Relaxed surfaces of Be2Zn2MgTe5 (I-4m2)

Miller indices refer to the conventional cell with roughly a = 4.2 Å, c = 91.0 Å. A slab's termination, or an adsorbate's site, needn't be the most stable one. Unless it was free, the lattice is the bulk crystal's, which may come from another functional.

A (1 1 30) slab (30 Be, 15 Mg, 75 Te and 30 Zn atoms), relaxed in r2SCAN with the first 54 atoms held:
150
Lattice="5.9602 0 0 0 63.9123 0 0 0 24.2748" pbc="T T F"
Te 2.98 20.291 10.244
Mg 1.49 60.876 10.349
Be 1.49 18.282 10.363
Te 2.98 16.272 10.481
Te 2.98 63.185 10.524
Zn 1.49 1.438 10.557
Te 2.98 3.601 10.59
Zn 1.49 5.764 10.622
Be 1.49 14.26 10.596
Te 2.98 7.928 10.654
Zn 1.49 10.09 10.686
Te 2.98 12.261 10.725
Te 0 34.275 11.42
Be 4.47 32.276 11.549
Zn 4.47 36.446 11.459
Te 0 38.608 11.491
Zn 4.47 40.772 11.523
Te 0 42.935 11.555
Zn 4.47 45.099 11.588
Te 0 47.263 11.621
Te 0 30.264 11.664
Be 4.47 28.254 11.782
Mg 4.47 49.572 11.796
Te 0 26.245 11.901
Be 4.47 24.235 12.019
Te 0 51.877 11.967
Te 0 22.226 12.137
Mg 4.47 54.182 12.137
Be 4.47 20.216 12.256
Te 0 56.487 12.308
Te 0 18.207 12.374
Be 4.47 16.198 12.492
Mg 4.47 58.792 12.479
Te 0 14.188 12.611
Te 0 1.517 12.719
Be 4.47 12.176 12.726
Te 0 61.101 12.654
Zn 4.47 63.266 12.687
Zn 4.47 3.68 12.752
Te 0 5.843 12.784
Zn 4.47 8.006 12.815
Te 0 10.177 12.855
Te 2.98 32.191 13.55
Zn 1.49 34.362 13.589
Te 2.98 36.524 13.621
Be 1.49 30.192 13.678
Zn 1.49 38.688 13.653
Te 2.98 40.851 13.685
Zn 1.49 43.014 13.717
Te 2.98 28.18 13.794
Te 2.98 45.179 13.751
Be 1.49 26.17 13.912
Mg 1.49 47.488 13.926
Te 2.98 24.161 14.031
Te 0.096 42.855 7.01
Te 5.886 38.305 7.085
Te 0.104 47.298 7.069
Te 0.03 51.736 7.102
Te 0.165 56.464 7.333
Te 0.012 34.221 7.422
Te 0.033 30.163 7.648
Zn 4.876 40.63 7.698
Zn 4.894 45.069 7.729
Zn 4.887 49.495 7.804
Te 0.31 61.063 7.798
Te 0.041 26.15 7.875
Be 4.825 36.291 7.902
Mg 4.842 54.114 7.852
Te 0.066 22.179 8.091
Be 4.853 32.214 8.131
Mg 4.913 58.76 8.143
Te 0.325 1.639 8.167
Te 0.221 5.844 8.28
Te 0.232 10.099 8.328
Te 0.082 18.216 8.337
Be 4.855 28.184 8.37
Te 0.231 14.346 8.482
Be 4.857 24.187 8.602
Mg 4.926 63.263 8.607
Be 4.887 20.226 8.815
Zn 4.959 3.694 8.926
Zn 4.955 7.967 8.998
Zn 4.936 12.193 9.054
Be 4.908 16.255 9.052
Zn 1.424 38.505 9.241
Te 2.905 36.301 9.321
Zn 1.421 42.907 9.284
Zn 1.428 47.276 9.343
Be 1.473 34.259 9.409
Te 2.911 40.709 9.371
Te 2.941 45.09 9.423
Te 2.922 49.475 9.494
Mg 1.403 51.81 9.515
Be 1.472 30.22 9.65
Te 2.936 32.244 9.568
Te 2.94 28.219 9.809
Te 2.935 54.116 9.806
Mg 1.376 56.41 9.832
Be 1.468 26.21 9.886
Te 2.946 24.226 10.047
Be 1.469 22.236 10.117
Te 3.027 58.627 10.122
Te 2.946 20.226 14.227
Be 1.469 22.216 14.158
Te 3.027 49.738 14.152
Be 1.468 18.241 14.389
Mg 1.376 51.954 14.443
Te 2.94 16.233 14.465
Te 2.935 54.249 14.469
Be 1.472 14.231 14.625
Te 2.936 12.208 14.707
Mg 1.403 56.555 14.759
Te 2.922 58.889 14.781
Te 2.911 3.743 14.904
Be 1.473 10.193 14.866
Zn 1.428 61.088 14.932
Te 2.941 63.274 14.852
Zn 1.421 1.545 14.991
Zn 1.424 5.947 15.034
Te 2.905 8.151 14.954
Be 4.908 28.197 15.223
Zn 4.936 32.259 15.221
Zn 4.955 36.485 15.277
Zn 4.959 40.758 15.349
Be 4.887 24.226 15.46
Be 4.857 20.265 15.673
Mg 4.926 45.101 15.668
Te 0.231 30.106 15.793
Be 4.855 16.268 15.904
Te 0.082 26.236 15.938
Te 0.232 34.353 15.947
Te 0.221 38.608 15.995
Be 4.853 12.238 16.143
Te 0.325 42.813 16.108
Mg 4.913 49.604 16.132
Te 0.066 22.273 16.183
Be 4.825 8.161 16.373
Te 0.041 18.302 16.4
Mg 4.842 54.251 16.423
Te 0.31 47.301 16.477
Zn 4.887 58.869 16.471
Zn 4.894 63.296 16.545
Zn 4.876 3.822 16.577
Te 0.033 14.289 16.627
Te 0.012 10.231 16.852
Te 0.165 51.901 16.942
Te 5.886 6.147 17.19
Te 0.03 56.628 17.173
Te 0.104 61.066 17.206
Te 0.096 1.597 17.265

A (101) slab (18 Be, 9 Mg, 45 Te and 18 Zn atoms), relaxed in r2SCAN with the first 32 atoms held:
90
Lattice="4.2145 0 0 -2.1072 45.7277 0 0 0 26.7331" pbc="T T F"
Zn 0 29.393 11.153
Te 2.107 34.095 11.37
Zn 0 35.661 11.442
Te 2.107 39.931 11.639
Be 0 41.283 11.702
Te 2.107 45.339 11.889
Be 2.107 0.964 11.951
Te 0 5.02 12.138
Be 2.107 6.376 12.201
Te 0 10.856 12.407
Zn 2.107 12.424 12.48
Te 0 17.127 12.697
Mg 2.107 18.897 12.778
Te 0 24.192 13.023
Mg 2.107 25.956 13.104
Te 0 30.863 13.33
Zn 2.107 32.43 13.403
Te 0 37.141 13.62
Be 2.107 38.478 13.682
Te 0 42.538 13.869
Be 2.107 43.89 13.931
Te 2.107 2.218 14.118
Be 0 3.57 14.181
Te 2.107 7.616 14.367
Zn 0 9.193 14.44
Te 2.107 13.893 14.657
Zn 0 15.46 14.729
Te 2.107 20.565 14.965
Mg 0 22.33 15.046
Te 2.107 27.63 15.291
Zn 0 29.199 15.363
Te 2.107 33.9 15.58
Te 2.107 34.046 7.017
Te 2.107 40.059 7.466
Te 2.107 45.455 7.72
Zn 0 35.254 7.765
Te 0 10.934 7.944
Te 0 5.162 7.98
Be 0 41.057 8.115
Te 0 17.163 8.164
Be 2.107 0.739 8.366
Te 0 24.261 8.391
Be 2.107 6.184 8.627
Zn 2.107 12.177 8.733
Mg 2.107 18.645 8.928
Te 0 30.879 9.036
Zn 2.107 32.417 9.147
Mg 2.107 25.732 9.186
Te 0 37.301 9.4
Be 2.107 38.637 9.475
Te 0 42.764 9.774
Be 2.107 44.094 9.762
Te 2.107 2.448 10.018
Be 0 3.783 10.006
Zn 0 9.488 10.129
Te 2.107 7.896 10.27
Te 2.107 14.119 10.434
Zn 0 15.744 10.362
Mg 0 22.624 10.603
Te 2.107 20.773 10.661
Te 2.107 27.763 11.036
Zn 0 35.563 15.739
Te 2.107 39.75 15.767
Be 0 41.099 15.877
Te 2.107 45.188 15.993
Be 2.107 0.79 16.124
Te 0 4.872 16.238
Be 2.107 6.205 16.395
Te 0 10.737 16.615
Zn 2.107 12.324 16.823
Te 0 16.99 16.927
Mg 2.107 18.789 17.204
Zn 2.107 31.937 17.158
Be 2.107 37.946 17.325
Te 0 23.956 17.378
Mg 2.107 25.766 17.451
Be 2.107 43.339 17.481
Be 0 3.023 17.726
Te 0 30.583 17.747
Te 0 36.911 18.002
Te 0 42.27 18.035
Zn 0 8.618 18.061
Te 2.107 1.956 18.284
Zn 0 14.903 18.446
Te 2.107 7.269 18.595
Mg 0 21.676 18.93
Te 2.107 13.602 19.122
Zn 0 28.42 19.205
Te 2.107 20.17 19.607
Te 2.107 27.18 19.898

A (001) slab (12 Be, 6 Mg, 30 Te and 12 Zn atoms), relaxed in r2SCAN with the first 50 atoms held:
60
Lattice="5.9602 0 0 0 5.9602 0 0 0 59.9991" pbc="T T F"
Te 0 0 11.866
Te 2.98 2.98 11.866
Zn 1.49 1.49 13.434
Zn 4.47 4.47 13.434
Te 2.98 0 15.013
Te 0 2.98 15.013
Be 4.47 1.49 16.352
Be 1.49 4.47 16.352
Te 0 0 17.709
Te 2.98 2.98 17.709
Be 1.49 1.49 19.063
Be 4.47 4.47 19.063
Te 2.98 0 20.416
Te 0 2.98 20.416
Be 4.47 1.49 21.769
Be 1.49 4.47 21.769
Te 0 0 23.123
Te 2.98 2.98 23.123
Be 1.49 1.49 24.476
Be 4.47 4.47 24.476
Te 2.98 0 25.83
Te 0 2.98 25.83
Be 4.47 1.49 27.183
Be 1.49 4.47 27.183
Te 0 0 28.537
Te 2.98 2.98 28.537
Be 1.49 1.49 29.894
Be 4.47 4.47 29.894
Te 2.98 0 31.233
Te 0 2.98 31.233
Zn 4.47 1.49 32.812
Zn 1.49 4.47 32.812
Te 0 0 34.379
Te 2.98 2.98 34.379
Zn 1.49 1.49 35.949
Zn 4.47 4.47 35.949
Te 2.98 0 37.517
Te 0 2.98 37.517
Zn 4.47 1.49 39.086
Zn 1.49 4.47 39.086
Te 0 0 40.656
Te 2.98 2.98 40.656
Mg 1.49 1.49 42.429
Mg 4.47 4.47 42.429
Te 2.98 0 44.196
Te 0 2.98 44.196
Mg 4.47 1.49 45.962
Mg 1.49 4.47 45.962
Te 0 0 47.729
Te 2.98 2.98 47.729
Zn 1.49 1.49 8.52
Te 5.741 3.2 8.654
Te 3.2 5.741 8.654
Zn 4.47 1.49 10.279
Zn 1.49 4.47 10.279
Mg 1.49 1.49 49.5
Mg 4.47 4.47 49.5
Te 3.202 0.222 51.316
Te 5.738 2.758 51.316
Zn 1.49 4.47 51.417
